Relaxed structures from a DFT study of these cases:
- (cyclopentadienyl)tris(dimethylamido)hafnium adsorbed on AlN(0001), with NH2 on three in four of the top Al atoms and NH3 on the rest
- the reaction N-H* + HfCp(NMe2)3 → N-Hf(C5H5)(NMe2)2* + HNMe2 (HfCp(NMe2)3 = (cyclopentadienyl)tris(dimethylamido)hafnium) on AlN(0001), with NH2 on three in four of the top Al atoms and NH3 on the rest
- the reaction N-H* + HfCp(NMe2)3 → N-Hf(NMe2)3* + CpH (HfCp(NMe2)3 = (cyclopentadienyl)tris(dimethylamido)hafnium) on AlN(0001), with NH2 on three in four of the top Al atoms and NH3 on the rest

They can include metastable forms and reference structures, such as a clean host or a free molecule. Learned potentials proposed many of the starting structures, and made any amorphous part.

A slab (Al48C11H59HfN63), relaxed in r2SCAN+rVV10 with the first 57 atoms held:
182
Lattice="10.7517 0 0 -5.3759 9.3113 0 0 0 32.5" pbc="T T F"
H 1.787 0.009 6
H -0.886 1.552 6
H 1.786 3.095 6
H 7.163 3.113 6
H 4.49 4.656 6
H 1.787 6.216 6
H 7.163 6.199 6
H -0.885 7.759 6
H 1.787 9.303 6
N 7.169 0.002 7.022
N 4.48 1.552 7.023
N 9.854 1.552 7.022
N 1.793 3.106 7.022
N 7.169 3.103 7.022
N -0.896 4.656 7.023
N 4.478 4.656 7.022
N -3.583 6.209 7.023
N 1.793 6.206 7.022
N -0.897 7.76 7.023
N 4.48 7.759 7.023
N -3.583 9.31 7.023
Al 3.621 0.063 7.587
Al 0.896 1.552 7.617
Al 6.199 1.552 7.587
Al 3.62 3.04 7.587
Al -1.755 3.167 7.587
Al 0.823 4.656 7.587
Al 6.272 4.656 7.617
Al -1.755 6.144 7.587
Al 3.62 6.271 7.587
Al 0.896 7.76 7.617
Al 6.199 7.759 7.587
Al 3.621 9.248 7.587
N 3.584 0 9.482
N 8.96 0 9.482
N 0.896 1.552 9.482
N 6.272 1.552 9.482
N -1.792 3.104 9.482
N 3.584 3.104 9.482
N 0.896 4.656 9.482
N 6.272 4.656 9.482
N -1.792 6.208 9.482
N 3.584 6.208 9.482
N -4.48 7.759 9.482
N 0.896 7.759 9.482
Al 1.792 0 10.07
Al 7.168 0 10.07
Al -0.896 1.552 10.07
Al 4.48 1.552 10.07
Al 1.792 3.104 10.07
Al 7.168 3.104 10.07
Al -0.896 4.656 10.07
Al 4.48 4.656 10.07
Al -3.584 6.208 10.07
Al 1.792 6.208 10.07
Al -0.896 7.759 10.07
Al 4.48 7.759 10.07
N 1.791 0.007 11.946
N 1.787 3.103 11.949
N 7.162 6.204 11.946
N -0.89 7.757 11.945
N 7.164 0 11.952
N -0.892 1.549 11.952
N 4.48 1.553 11.959
N 7.168 3.108 11.952
N -0.895 4.654 11.957
N 4.484 4.651 11.951
N 1.794 6.213 11.95
N 4.478 7.76 11.957
Al 8.954 0.004 12.569
Al 0.897 1.554 12.584
Al 6.277 1.556 12.568
Al 3.575 3.106 12.567
Al 8.96 3.096 12.566
Al 0.903 4.66 12.564
Al 6.272 4.654 12.581
Al -1.798 6.212 12.553
Al 3.586 6.2 12.564
Al -4.474 7.763 12.554
Al 0.897 7.76 12.58
Al -1.794 9.304 12.555
N -1.783 3.095 14.45
N 0.902 4.674 14.447
N -1.805 6.211 14.428
N 3.598 6.193 14.448
N -4.472 7.768 14.429
N -1.792 9.297 14.432
N 0.9 1.555 14.462
N 6.272 1.565 14.455
N 3.563 3.1 14.451
N 6.273 4.654 14.459
N 0.895 7.76 14.457
N 3.572 9.308 14.454
Al 4.47 1.545 14.972
Al -0.897 4.663 14.964
Al 4.487 7.757 14.973
Al 1.799 0.003 15.068
Al 7.152 0.004 15.086
Al -0.887 1.541 15.089
Al 1.768 3.116 15.093
Al 7.179 3.113 15.089
Al 4.488 4.632 15.077
Al 1.807 6.225 15.074
Al 7.159 6.214 15.062
Al -0.898 7.747 15.064
N 6.992 0.044 16.931
N 1.856 0.096 16.931
N 9.865 1.365 16.928
N 4.405 1.468 16.904
N 1.584 3.146 16.929
N 7.297 3.218 16.939
N 4.522 4.425 16.917
N -0.946 4.733 16.894
N 7.028 6.223 16.923
N 1.938 6.362 16.915
N -0.855 7.633 16.928
N 4.567 7.727 16.906
H 0.99 0.546 17.23
H 5.186 0.884 17.224
H 3.497 1.035 17.179
H -1.847 4.331 17.19
H 7.046 5.252 17.232
H -0.887 5.735 17.171
H 5.404 7.166 17.176
H -0.034 8.156 17.233
H 4.672 8.695 17.234
H 9.009 1.03 17.346
H 4.501 2.421 17.267
H -0.174 4.179 17.274
H 3.639 4.171 17.341
H 3.693 7.323 17.261
H 7.142 0.906 17.433
H 7.939 2.605 17.418
H 2.537 5.694 17.377
H -2.951 6.655 17.415
H -1.625 8.092 17.402
H -3.531 8.517 17.415
H -0.457 2.054 17.531
H 1.798 2.329 17.485
H 6.429 3.294 17.456
H 1.728 3.965 17.501
H 5.001 5.085 17.516
H 1.101 6.474 17.471
H 1.968 8.569 17.463
H 8.378 1.181 19.305
H 3.333 3.221 19.316
H -2.503 4.941 19.332
H 3.224 5.535 19.352
H -0.391 6.58 19.358
H -0.073 0.425 19.685
H 7.878 2.784 19.868
C 8.428 1.886 20.147
H 2.189 2.215 20.2
C 2.733 3.162 20.236
C -1.975 5.278 20.212
C 2.584 5.528 20.247
C -0.858 6.141 20.229
H 1.927 6.395 20.189
N 1.831 4.296 20.352
N -0.951 2.181 20.502
C -0.226 0.925 20.653
H 7.893 1.402 20.981
H 0.748 1.081 21.119
H 3.44 3.11 21.08
Hf -0.029 3.906 21.147
H 3.263 5.67 21.105
H 9.97 0.229 21.299
C -2.285 4.934 21.552
C -0.473 6.331 21.579
H 7.672 4.276 21.871
H 0.355 6.929 21.929
C -1.36 5.589 22.398
N 0.627 3.191 22.947
H 2.401 4.31 23.002
H -1.076 2.007 23.27
H -1.324 5.523 23.475
C 1.758 3.732 23.669
C -0.224 2.413 23.821
H 2.366 2.932 24.117
H 0.324 1.567 24.263
H 1.444 4.394 24.494
H -0.618 3.012 24.659

A slab (Al48H36N60), relaxed in r2SCAN+rVV10 with the first 57 atoms held:
144
Lattice="10.7517 0 0 -5.3759 9.3113 0 0 0 32.5" pbc="T T F"
H 1.787 0.009 6
H -0.886 1.552 6
H 1.786 3.095 6
H 7.163 3.113 6
H 4.49 4.656 6
H 1.787 6.216 6
H 7.163 6.199 6
H -0.885 7.759 6
H 1.787 9.303 6
N 7.169 0.002 7.022
N 4.48 1.552 7.023
N 9.854 1.552 7.022
N 1.793 3.106 7.022
N 7.169 3.103 7.022
N -0.896 4.656 7.023
N 4.478 4.656 7.022
N -3.583 6.209 7.023
N 1.793 6.206 7.022
N -0.897 7.76 7.023
N 4.48 7.759 7.023
N -3.583 9.31 7.023
Al 3.621 0.063 7.587
Al 0.896 1.552 7.617
Al 6.199 1.552 7.587
Al 3.62 3.04 7.587
Al -1.755 3.167 7.587
Al 0.823 4.656 7.587
Al 6.272 4.656 7.617
Al -1.755 6.144 7.587
Al 3.62 6.271 7.587
Al 0.896 7.76 7.617
Al 6.199 7.759 7.587
Al 3.621 9.248 7.587
N 3.584 0 9.482
N 8.96 0 9.482
N 0.896 1.552 9.482
N 6.272 1.552 9.482
N -1.792 3.104 9.482
N 3.584 3.104 9.482
N 0.896 4.656 9.482
N 6.272 4.656 9.482
N -1.792 6.208 9.482
N 3.584 6.208 9.482
N -4.48 7.759 9.482
N 0.896 7.759 9.482
Al 1.792 0 10.07
Al 7.168 0 10.07
Al -0.896 1.552 10.07
Al 4.48 1.552 10.07
Al 1.792 3.104 10.07
Al 7.168 3.104 10.07
Al -0.896 4.656 10.07
Al 4.48 4.656 10.07
Al -3.584 6.208 10.07
Al 1.792 6.208 10.07
Al -0.896 7.759 10.07
Al 4.48 7.759 10.07
N 1.788 0.004 11.949
N -0.891 1.554 11.949
N 1.791 3.099 11.949
N 1.789 6.21 11.948
N -0.893 7.761 11.948
N 1.792 9.308 11.949
N 4.481 1.553 11.957
N 7.168 3.11 11.951
N -0.898 4.656 11.958
N 4.485 4.653 11.951
N 7.163 6.205 11.951
N 4.48 7.758 11.957
Al 8.96 0.005 12.561
Al 0.896 1.552 12.582
Al 6.28 1.553 12.56
Al 3.58 3.107 12.565
Al 8.959 3.099 12.566
Al 0.9 4.653 12.561
Al 6.272 4.656 12.585
Al -1.797 6.214 12.561
Al 3.581 6.2 12.56
Al -4.475 7.761 12.565
Al 0.896 7.76 12.577
Al -1.796 9.309 12.56
N 3.576 0.001 14.439
N 8.965 0.006 14.441
N 6.285 1.554 14.44
N 0.899 4.649 14.44
N -1.8 6.218 14.44
N 3.579 6.196 14.44
N 0.896 1.553 14.459
N -1.79 3.102 14.452
N 3.581 3.103 14.451
N 6.272 4.656 14.468
N -4.479 7.762 14.451
N 0.896 7.76 14.453
Al 4.487 1.546 14.972
Al -0.895 4.665 14.974
Al 4.472 7.756 14.973
Al 1.784 0.003 15.084
Al -0.889 1.558 15.086
Al 1.794 3.098 15.086
Al 7.175 3.108 15.081
Al 4.48 4.647 15.081
Al 1.786 6.209 15.072
Al 7.161 6.211 15.08
Al -0.892 7.764 15.071
Al 1.794 9.306 15.071
N 7.126 0.023 16.933
N 4.584 1.533 16.912
N 9.831 1.562 16.931
N 1.789 3.14 16.934
N 7.247 3.186 16.942
N 4.508 4.536 16.941
N -0.935 4.762 16.915
N 1.833 6.234 16.932
N 7.052 6.24 16.941
N -0.896 7.713 16.932
N 4.409 7.668 16.913
N -3.565 9.297 16.93
H 5.467 1.053 17.182
H 4.591 2.516 17.23
H -1.787 4.274 17.235
H -0.964 5.768 17.181
H 3.552 7.139 17.179
H 5.26 7.174 17.23
H 7.957 0.506 17.272
H 3.791 1.029 17.307
H 6.375 3.537 17.326
H -0.102 4.331 17.314
H 5.232 5.126 17.34
H 1.832 5.272 17.271
H 7.188 5.313 17.333
H 1 6.641 17.345
H -1.727 8.196 17.272
H -0.126 8.231 17.344
H 1.818 8.41 17.345
H 4.366 8.603 17.317
H 1.757 0.862 17.426
H 7.364 2.287 17.393
H 1.037 2.662 17.409
H 3.659 4.85 17.393
H -2.988 6.801 17.392
H -0.171 1.137 17.455
H 9.333 2.22 17.509
H 2.607 3.164 17.522
H -3.914 8.551 17.511

A slab (Al48C6H53HfN63), relaxed in r2SCAN+rVV10 with the first 57 atoms held:
171
Lattice="10.7517 0 0 -5.3759 9.3113 0 0 0 32.5" pbc="T T F"
H 1.787 0.009 6
H -0.886 1.552 6
H 1.786 3.095 6
H 7.163 3.113 6
H 4.49 4.656 6
H 1.787 6.216 6
H 7.163 6.199 6
H -0.885 7.759 6
H 1.787 9.303 6
N 7.169 0.002 7.022
N 4.48 1.552 7.023
N 9.854 1.552 7.022
N 1.793 3.106 7.022
N 7.169 3.103 7.022
N -0.896 4.656 7.023
N 4.478 4.656 7.022
N -3.583 6.209 7.023
N 1.793 6.206 7.022
N -0.897 7.76 7.023
N 4.48 7.759 7.023
N -3.583 9.31 7.023
Al 3.621 0.063 7.587
Al 0.896 1.552 7.617
Al 6.199 1.552 7.587
Al 3.62 3.04 7.587
Al -1.755 3.167 7.587
Al 0.823 4.656 7.587
Al 6.272 4.656 7.617
Al -1.755 6.144 7.587
Al 3.62 6.271 7.587
Al 0.896 7.76 7.617
Al 6.199 7.759 7.587
Al 3.621 9.248 7.587
N 3.584 0 9.482
N 8.96 0 9.482
N 0.896 1.552 9.482
N 6.272 1.552 9.482
N -1.792 3.104 9.482
N 3.584 3.104 9.482
N 0.896 4.656 9.482
N 6.272 4.656 9.482
N -1.792 6.208 9.482
N 3.584 6.208 9.482
N -4.48 7.759 9.482
N 0.896 7.759 9.482
Al 1.792 0 10.07
Al 7.168 0 10.07
Al -0.896 1.552 10.07
Al 4.48 1.552 10.07
Al 1.792 3.104 10.07
Al 7.168 3.104 10.07
Al -0.896 4.656 10.07
Al 4.48 4.656 10.07
Al -3.584 6.208 10.07
Al 1.792 6.208 10.07
Al -0.896 7.759 10.07
Al 4.48 7.759 10.07
N -0.887 1.553 11.949
N 7.166 3.109 11.947
N 7.164 6.204 11.948
N -0.891 7.76 11.945
N 1.791 9.307 11.946
N 1.788 0.007 11.95
N 4.479 1.558 11.959
N 1.791 3.1 11.951
N -0.892 4.657 11.96
N 4.481 4.65 11.956
N 1.787 6.205 11.953
N 4.48 7.758 11.954
Al 8.96 0.006 12.554
Al 0.901 1.559 12.592
Al 6.278 1.553 12.555
Al 3.571 3.107 12.584
Al 8.958 3.099 12.555
Al 0.905 4.646 12.579
Al 6.271 4.656 12.58
Al -1.796 6.215 12.557
Al 3.58 6.202 12.558
Al -4.475 7.761 12.559
Al 0.897 7.758 12.575
Al -1.793 9.309 12.554
N 8.962 0.007 14.431
N 6.284 1.551 14.433
N 8.955 3.1 14.432
N -1.8 6.218 14.434
N 3.578 6.204 14.436
N -4.479 7.761 14.441
N -1.789 9.309 14.426
N 0.902 1.558 14.475
N 3.565 3.1 14.481
N 0.904 4.638 14.471
N 6.272 4.657 14.461
N 0.9 7.759 14.453
Al 4.488 1.542 14.969
Al -0.9 4.658 14.964
Al 4.475 7.761 14.969
Al -0.895 1.556 15.064
Al 7.171 3.106 15.063
Al 4.478 4.657 15.071
Al 1.792 6.211 15.073
Al 7.161 6.213 15.076
Al -0.889 7.761 15.067
Al -3.579 9.306 15.067
Al 1.797 9.308 15.064
Al 1.775 3.089 15.186
N 7.15 0.027 16.93
N -0.879 1.538 16.922
N 4.616 1.488 16.91
N 7.229 3.181 16.926
N 4.554 4.607 16.922
N -1.012 4.751 16.882
N 1.83 6.251 16.938
N 7.048 6.26 16.937
N -0.884 7.701 16.925
N 4.446 7.753 16.909
N -3.464 9.289 16.902
N 1.893 3.083 17.085
H 2.897 3.306 17.143
H -1.043 5.758 17.139
H 5.501 0.991 17.156
H 0.067 1.723 17.238
H -1.893 4.279 17.157
H 5.282 7.24 17.231
H 3.589 7.266 17.223
H 4.454 8.725 17.243
H 7.979 0.486 17.302
H 1.814 0.898 17.318
H 3.817 0.991 17.309
H 4.655 2.454 17.257
H 6.358 3.567 17.285
H 5.321 5.187 17.252
H 1.873 5.281 17.254
H 0.941 6.585 17.3
H -1.715 8.197 17.257
H 1.822 8.402 17.321
H 9.279 2.211 17.391
H 7.311 2.286 17.394
H -0.254 4.312 17.403
H 3.756 4.948 17.443
H 7.226 5.359 17.368
H -3.047 6.889 17.384
H -0.111 8.198 17.353
H -3.992 8.645 17.468
H -0.052 0.467 19.012
Hf 1.7 3.127 19.179
H 5.351 3.7 19.344
H -1.018 5.929 19.352
H -2.092 3.748 19.51
H 0.733 6.056 19.473
H 4.381 2.25 19.638
H 4.379 5.897 19.647
H -4.259 8.589 19.619
N -0.011 4.095 19.7
C 0.612 0.231 19.847
N 3.344 4.074 19.897
C -0.137 5.53 19.874
H -1.135 2.337 19.993
C 4.556 3.279 19.974
N 1.56 1.298 20.086
C -1.228 3.419 20.11
H 2.702 6.054 20.196
C 3.601 5.444 20.283
H -0.013 0.055 20.736
H -0.236 5.798 20.936
H 3.043 0.096 21.022
H 4.935 3.219 21.006
C 2.4 0.966 21.226
H -1.464 3.622 21.164
H 3.954 5.508 21.322
H 3.041 1.803 21.506
H 1.784 0.718 22.102

A slab (Al48C6H53HfN63), relaxed in r2SCAN+rVV10 with the first 57 atoms held:
171
Lattice="10.7517 0 0 -5.3759 9.3113 0 0 0 32.5" pbc="T T F"
H 1.787 0.009 6
H -0.886 1.552 6
H 1.786 3.095 6
H 7.163 3.113 6
H 4.49 4.656 6
H 1.787 6.216 6
H 7.163 6.199 6
H -0.885 7.759 6
H 1.787 9.303 6
N 7.169 0.002 7.022
N 4.48 1.552 7.023
N 9.854 1.552 7.022
N 1.793 3.106 7.022
N 7.169 3.103 7.022
N -0.896 4.656 7.023
N 4.478 4.656 7.022
N -3.583 6.209 7.023
N 1.793 6.206 7.022
N -0.897 7.76 7.023
N 4.48 7.759 7.023
N -3.583 9.31 7.023
Al 3.621 0.063 7.587
Al 0.896 1.552 7.617
Al 6.199 1.552 7.587
Al 3.62 3.04 7.587
Al -1.755 3.167 7.587
Al 0.823 4.656 7.587
Al 6.272 4.656 7.617
Al -1.755 6.144 7.587
Al 3.62 6.271 7.587
Al 0.896 7.76 7.617
Al 6.199 7.759 7.587
Al 3.621 9.248 7.587
N 3.584 0 9.482
N 8.96 0 9.482
N 0.896 1.552 9.482
N 6.272 1.552 9.482
N -1.792 3.104 9.482
N 3.584 3.104 9.482
N 0.896 4.656 9.482
N 6.272 4.656 9.482
N -1.792 6.208 9.482
N 3.584 6.208 9.482
N -4.48 7.759 9.482
N 0.896 7.759 9.482
Al 1.792 0 10.07
Al 7.168 0 10.07
Al -0.896 1.552 10.07
Al 4.48 1.552 10.07
Al 1.792 3.104 10.07
Al 7.168 3.104 10.07
Al -0.896 4.656 10.07
Al 4.48 4.656 10.07
Al -3.584 6.208 10.07
Al 1.792 6.208 10.07
Al -0.896 7.759 10.07
Al 4.48 7.759 10.07
N -0.892 1.552 11.947
N 1.794 3.099 11.946
N 7.163 3.108 11.943
N 4.482 4.656 11.949
N 1.787 9.306 11.95
N 1.79 0.003 11.952
N 4.48 1.549 11.961
N -0.893 4.657 11.956
N 1.789 6.212 11.952
N 7.166 6.208 11.952
N -0.893 7.76 11.953
N 4.482 7.758 11.957
Al 8.953 3.102 12.55
Al 8.956 0.003 12.553
Al 0.899 1.556 12.578
Al 6.279 1.554 12.56
Al 3.582 3.109 12.569
Al 0.908 4.65 12.565
Al 6.271 4.656 12.576
Al -1.794 6.211 12.563
Al 3.582 6.202 12.563
Al -4.475 7.763 12.571
Al 0.893 7.758 12.586
Al -1.797 9.305 12.569
N 8.952 0.002 14.432
N 6.284 1.553 14.442
N 8.946 3.104 14.424
N 0.911 4.642 14.443
N 6.274 4.659 14.447
N -1.79 6.204 14.446
N 3.581 6.208 14.444
N 0.892 1.555 14.451
N 3.591 3.109 14.451
N -4.475 7.77 14.463
N 0.89 7.759 14.471
N -1.798 9.304 14.46
Al 4.485 1.559 14.972
Al 9.849 1.556 15.035
Al -0.886 4.642 14.958
Al 4.475 7.763 14.978
Al 1.791 0.026 15.086
Al 1.799 3.083 15.133
Al 7.16 3.112 15.08
Al 4.489 4.665 15.078
Al -3.575 6.204 15.078
Al 1.791 6.201 15.073
Al -0.899 7.743 15.09
Al 1.79 9.31 15.066
N 7.065 0.009 16.93
N 4.544 1.34 16.89
N 9.879 1.509 16.895
N 7.197 3.113 16.931
N -0.826 4.598 16.894
N 4.522 4.81 16.907
N -3.615 6.271 16.92
N 1.837 6.255 16.938
N -0.907 7.602 16.947
N 4.369 7.81 16.925
N 1.689 0.125 16.994
N 1.826 3.017 16.971
H 0.682 0.319 17.088
H 3.809 0.667 17.117
H 5.458 0.878 17.118
H -0.162 2.163 17.218
H 2.655 3.577 17.202
H 0.046 4.134 17.2
H -0.82 5.574 17.229
H 3.504 7.307 17.199
H 4.322 8.79 17.24
H 9.031 1.9 17.299
H -1.63 4.084 17.269
H 1.882 5.313 17.318
H 6.307 5.785 17.262
H 0.961 6.621 17.304
H 1.762 8.392 17.332
H -3.598 8.48 17.341
H 7.759 0.554 17.424
H 6.935 3.971 17.393
H 3.799 5.286 17.423
H 5.169 7.352 17.357
H -1.799 7.665 17.422
H 4.389 2.139 17.511
H 6.862 2.343 17.491
H 4.906 4.089 17.5
H -2.844 6.035 17.524
H -0.267 8.197 17.459
Hf 1.838 1.808 18.727
H -4.096 7.6 18.873
H 0.95 4.765 19.325
N 3.633 2.538 19.484
H 3.085 4.575 19.537
H 4.475 0.626 19.748
H 5.659 1.95 19.706
N 0.297 2.792 19.682
H -0.781 4.616 19.653
H 4.809 4.28 19.782
N 1.696 0.078 19.909
H 8.972 2.46 19.887
C 0.213 4.216 19.916
C -3.995 7.985 19.886
C 4.648 1.664 20.043
C 3.801 3.886 19.991
H 10.001 1.04 20.168
C -0.819 2.119 20.313
H -3.216 7.379 20.381
H 5.815 7.768 20.422
H 0.381 4.471 20.974
H 4.659 1.697 21.142
H 3.661 3.935 21.083
C 1.84 0.477 21.305
H 2.049 1.547 21.4
H -0.862 2.318 21.396
H -2.714 9.244 21.795
H 0.925 0.272 21.883

A slab (Al48H36N60), relaxed in r2SCAN+rVV10 with the first 57 atoms held:
144
Lattice="10.7517 0 0 -5.3759 9.3113 0 0 0 32.5" pbc="T T F"
H 1.787 0.009 6
H -0.886 1.552 6
H 1.786 3.095 6
H 7.163 3.113 6
H 4.49 4.656 6
H 1.787 6.216 6
H 7.163 6.199 6
H -0.885 7.759 6
H 1.787 9.303 6
N 7.169 0.002 7.022
N 4.48 1.552 7.023
N 9.854 1.552 7.022
N 1.793 3.106 7.022
N 7.169 3.103 7.022
N -0.896 4.656 7.023
N 4.478 4.656 7.022
N -3.583 6.209 7.023
N 1.793 6.206 7.022
N -0.897 7.76 7.023
N 4.48 7.759 7.023
N -3.583 9.31 7.023
Al 3.621 0.063 7.587
Al 0.896 1.552 7.617
Al 6.199 1.552 7.587
Al 3.62 3.04 7.587
Al -1.755 3.167 7.587
Al 0.823 4.656 7.587
Al 6.272 4.656 7.617
Al -1.755 6.144 7.587
Al 3.62 6.271 7.587
Al 0.896 7.76 7.617
Al 6.199 7.759 7.587
Al 3.621 9.248 7.587
N 3.584 0 9.482
N 8.96 0 9.482
N 0.896 1.552 9.482
N 6.272 1.552 9.482
N -1.792 3.104 9.482
N 3.584 3.104 9.482
N 0.896 4.656 9.482
N 6.272 4.656 9.482
N -1.792 6.208 9.482
N 3.584 6.208 9.482
N -4.48 7.759 9.482
N 0.896 7.759 9.482
Al 1.792 0 10.07
Al 7.168 0 10.07
Al -0.896 1.552 10.07
Al 4.48 1.552 10.07
Al 1.792 3.104 10.07
Al 7.168 3.104 10.07
Al -0.896 4.656 10.07
Al 4.48 4.656 10.07
Al -3.584 6.208 10.07
Al 1.792 6.208 10.07
Al -0.896 7.759 10.07
Al 4.48 7.759 10.07
N 1.79 0.005 11.947
N -0.89 1.553 11.948
N 1.792 6.211 11.95
N 7.162 6.205 11.949
N -0.892 7.759 11.949
N 1.789 9.307 11.948
N 4.48 1.553 11.956
N 1.79 3.102 11.952
N 7.168 3.11 11.95
N -0.898 4.656 11.958
N 4.484 4.653 11.952
N 4.481 7.757 11.958
Al 8.958 0.006 12.556
Al 0.897 1.552 12.583
Al 6.278 1.554 12.558
Al 3.581 3.106 12.568
Al 8.96 3.097 12.564
Al 0.9 4.658 12.563
Al 6.271 4.656 12.584
Al -1.8 6.213 12.561
Al 3.583 6.199 12.565
Al -4.473 7.764 12.562
Al 0.896 7.757 12.579
Al -1.795 9.307 12.562
N 8.961 0.009 14.432
N 6.281 1.554 14.433
N -1.788 3.097 14.448
N 0.896 4.664 14.445
N -1.809 6.213 14.44
N -4.476 7.769 14.444
N -1.795 9.306 14.441
N 0.899 1.55 14.461
N 3.579 3.099 14.455
N 6.269 4.656 14.465
N 3.589 6.196 14.451
N 0.896 7.754 14.457
Al 4.487 1.543 14.98
Al -0.901 4.661 14.973
Al 4.476 7.766 14.96
Al 1.791 0.002 15.088
Al -0.89 1.554 15.086
Al 1.786 3.103 15.079
Al 7.173 3.105 15.075
Al 4.481 4.639 15.09
Al 1.796 6.212 15.081
Al 7.15 6.212 15.078
Al -0.893 7.753 15.07
Al 1.792 9.31 15.066
N 1.83 0.007 16.933
N 7.105 0.021 16.925
N 4.602 1.445 16.913
N 9.812 1.516 16.937
N 1.772 3.038 16.935
N 7.242 3.189 16.934
N 4.477 4.477 16.931
N -1.011 4.75 16.91
N 1.895 6.295 16.932
N 6.982 6.254 16.935
N -0.888 7.643 16.931
N 4.457 7.746 16.898
H 5.487 0.936 17.15
H 0.908 2.608 17.25
H -1.895 4.277 17.187
H -1.02 5.762 17.171
H 5.3 7.223 17.203
H 3.588 7.283 17.2
H 7.931 0.491 17.291
H 3.797 0.952 17.297
H 4.635 2.391 17.295
H 6.346 3.56 17.252
H 7.043 5.328 17.345
H -1.703 8.136 17.292
H 1.805 8.378 17.27
H 4.453 8.703 17.254
H 1.851 0.89 17.428
H 7.324 2.294 17.401
H 1.812 3.937 17.399
H 3.696 4.045 17.405
H -0.226 4.287 17.355
H 2.528 5.654 17.388
H -3.049 6.786 17.407
H -0.098 8.111 17.36
H -0.151 1.153 17.453
H 9.311 2.184 17.503
H 4.918 5.15 17.542
H 1.057 6.387 17.491
H -3.897 8.592 17.535

A slab (Al48C9H52HfN62), relaxed in r2SCAN+rVV10 with the first 57 atoms held:
172
Lattice="10.7517 0 0 -5.3759 9.3113 0 0 0 32.5" pbc="T T F"
H 1.787 0.009 6
H -0.886 1.552 6
H 1.786 3.095 6
H 7.163 3.113 6
H 4.49 4.656 6
H 1.787 6.216 6
H 7.163 6.199 6
H -0.885 7.759 6
H 1.787 9.303 6
N 7.169 0.002 7.022
N 4.48 1.552 7.023
N 9.854 1.552 7.022
N 1.793 3.106 7.022
N 7.169 3.103 7.022
N -0.896 4.656 7.023
N 4.478 4.656 7.022
N -3.583 6.209 7.023
N 1.793 6.206 7.022
N -0.897 7.76 7.023
N 4.48 7.759 7.023
N -3.583 9.31 7.023
Al 3.621 0.063 7.587
Al 0.896 1.552 7.617
Al 6.199 1.552 7.587
Al 3.62 3.041 7.587
Al -1.755 3.167 7.587
Al 0.823 4.656 7.587
Al 6.272 4.656 7.617
Al -1.755 6.144 7.587
Al 3.62 6.271 7.587
Al 0.896 7.76 7.617
Al 6.199 7.759 7.587
Al 3.621 9.248 7.587
N 3.584 0 9.482
N 8.96 0 9.482
N 0.896 1.552 9.482
N 6.272 1.552 9.482
N -1.792 3.104 9.482
N 3.584 3.104 9.482
N 0.896 4.656 9.482
N 6.272 4.656 9.482
N -1.792 6.207 9.482
N 3.584 6.207 9.482
N -4.48 7.759 9.482
N 0.896 7.759 9.482
Al 1.792 0 10.07
Al 7.168 0 10.07
Al -0.896 1.552 10.07
Al 4.48 1.552 10.07
Al 1.792 3.104 10.07
Al 7.168 3.104 10.07
Al -0.896 4.656 10.07
Al 4.48 4.656 10.07
Al -3.584 6.207 10.07
Al 1.792 6.207 10.07
Al -0.896 7.759 10.07
Al 4.48 7.759 10.07
N 1.791 0.008 11.947
N 7.166 -0.001 11.948
N 1.792 6.207 11.949
N 7.166 6.201 11.949
N -0.893 7.762 11.942
N -0.891 1.552 11.95
N 4.481 1.555 11.958
N 1.792 3.102 11.955
N 7.162 3.105 11.955
N -0.896 4.655 11.957
N 4.483 4.655 11.956
N 4.48 7.757 11.955
Al 8.958 0.003 12.556
Al 0.897 1.554 12.584
Al 6.273 1.55 12.572
Al 3.583 3.106 12.577
Al 8.955 3.1 12.562
Al 0.899 4.655 12.565
Al 6.27 4.655 12.589
Al -1.792 6.216 12.56
Al 3.582 6.202 12.564
Al -4.47 7.761 12.552
Al 0.893 7.758 12.562
Al -1.792 9.309 12.564
N 3.584 0 14.437
N 8.954 3.099 14.442
N -1.786 6.223 14.433
N -4.468 7.763 14.425
N 0.901 7.753 14.427
N 3.585 9.308 14.436
N 6.276 1.537 14.464
N 0.894 1.559 14.465
N 3.581 3.104 14.465
N 0.894 4.664 14.455
N 6.268 4.654 14.472
N 3.579 6.207 14.456
Al 4.484 1.538 15.019
Al -0.912 4.668 14.98
Al 1.783 6.223 15.047
Al 4.494 7.758 14.965
Al 1.793 9.282 15.05
Al 1.799 0.005 15.063
Al 9.852 1.551 15.068
Al 1.784 3.11 15.089
Al 7.169 3.099 15.09
Al 4.477 4.651 15.098
Al -3.576 6.212 15.064
Al -0.878 7.773 15.1
N 1.858 0.107 16.919
N 9.909 1.456 16.929
N 4.351 1.592 16.949
N 1.64 3.128 16.941
N 7.2 3.22 16.938
N -0.982 4.599 16.906
N 4.568 4.61 16.942
N 1.735 6.236 16.948
N -3.616 6.296 16.918
N 4.648 7.83 16.891
N -0.771 7.858 16.915
N 1.89 9.228 16.933
H 3.405 1.193 17.135
H 5.534 7.334 17.138
H 4.741 8.832 17.146
H 8.222 0.055 17.237
H 4.383 2.573 17.245
H -0.231 3.975 17.23
H -1.897 4.168 17.15
H 1.016 0.503 17.321
H 6.793 0.751 17.267
H -0.093 2.041 17.291
H 6.307 3.554 17.294
H 1.205 5.425 17.253
H 2.66 6.053 17.332
H -2.772 6.752 17.259
H -1.528 8.426 17.289
H 1.846 2.25 17.402
H 5.231 5.245 17.369
H 7.17 5.378 17.354
H -0.891 5.483 17.427
H -3.409 8.537 17.407
H 9.097 1.748 17.452
H 2.097 3.829 17.503
H 3.91 7.453 17.479
H 4.957 1.043 17.587
H 7.475 2.477 17.559
H 3.801 4.546 17.594
Hf 0.683 7.743 18.385
H 4.652 6.437 19.061
N 5.521 0.249 19.312
H -2.254 6.876 19.342
H 3.221 8.713 19.258
H 7.381 1.242 19.407
N -0.262 6.178 19.381
H 5.962 2.317 19.513
H 0.063 4.09 19.515
H -2.098 5.12 19.488
H 1.534 5.1 19.648
H -1.852 8.909 19.56
C 3.841 6.64 19.748
C 2.935 7.765 19.711
H 3.753 1.338 19.758
C 6.361 1.325 19.793
C -1.648 6.084 19.786
C 4.215 0.352 19.943
C 0.472 5.043 19.902
H 6.445 1.324 20.889
C 3.609 5.919 20.908
H -1.759 6.156 20.877
H 4.271 0.225 21.034
H 0.425 4.99 20.997
C 2.211 7.714 20.956
H 4.116 5.008 21.199
H 1.491 8.443 21.299
C 2.599 6.581 21.651
H 2.19 6.25 22.596
